Relaxed structures from a DFT study of a free-standing 1.05 nm diameter [100] nanowire of NiSi2 (Fm-3m); 36 atoms per repeat

They can include metastable forms, forms that only their symmetry keeps from distorting, and reference structures, such as a clean host or a free molecule. Many lattices were held, and may come from another functional.

A wire (12 Ni and 24 Si atoms), relaxed in PBEsol:
36
Lattice="5.3831 0 0 0 21.8 0 0 -10.9 18.8793" pbc="T F F"
Ni 0 5.258 5.523
Si 1.472 7.146 5.575
Si 3.911 7.146 5.575
Si 1.461 3.437 5.694
Si 3.922 3.437 5.694
Ni 0 8.816 5.85
Si 1.461 1.705 7.426
Si 3.922 1.705 7.426
Si 1.245 5.383 7.383
Si 4.138 5.383 7.383
Si 1.477 9.092 7.505
Si 3.906 9.092 7.505
Ni 2.692 7.072 7.626
Ni 2.692 3.739 7.729
Ni 0 1.534 9.247
Ni 0 9.175 9.346
Si 1.246 3.394 9.373
Si 4.137 3.394 9.373
Ni 0 5.362 9.351
Si 1.269 7.313 9.35
Si 4.114 7.313 9.35
Si 1.472 1.585 11.136
Si 3.911 1.585 11.136
Ni 2.692 3.636 11.062
Ni 2.692 7.073 11.063
Si 1.486 9.111 11.185
Si 3.897 9.111 11.185
Si 1.269 5.361 11.303
Si 4.114 5.361 11.303
Ni 0 1.86 12.806
Ni 0 8.846 12.835
Si 1.477 3.515 13.082
Si 3.906 3.515 13.082
Si 1.486 7.195 13.101
Si 3.897 7.195 13.101
Ni 0 5.356 13.165

A wire (12 Ni and 24 Si atoms), relaxed in r2SCAN:
36
Lattice="5.3831 0 0 0 21.8 0 0 -10.9 18.8793" pbc="T F F"
Ni 0 5.251 5.541
Si 1.48 7.15 5.588
Si 3.903 7.15 5.587
Si 1.475 3.443 5.708
Si 3.908 3.443 5.708
Ni 0 8.816 5.853
Si 1.475 1.721 7.431
Si 3.908 1.721 7.431
Si 1.247 5.385 7.4
Si 4.136 5.385 7.4
Si 1.486 9.08 7.499
Si 3.897 9.08 7.499
Ni 2.692 7.071 7.622
Ni 2.692 3.745 7.732
Ni 0 1.552 9.237
Ni 0 9.155 9.344
Si 1.247 3.412 9.373
Si 4.136 3.412 9.373
Ni 0 5.366 9.355
Si 1.278 7.299 9.353
Si 4.105 7.299 9.353
Si 1.481 1.596 11.133
Si 3.902 1.596 11.133
Ni 2.692 3.631 11.061
Ni 2.692 7.08 11.07
Si 1.49 9.1 11.188
Si 3.893 9.1 11.188
Si 1.279 5.362 11.288
Si 4.105 5.362 11.288
Ni 0 1.85 12.795
Ni 0 8.843 12.838
Si 1.483 3.503 13.068
Si 3.9 3.503 13.068
Ni 0 5.351 13.144
Si 1.491 7.195 13.091
Si 3.892 7.195 13.091
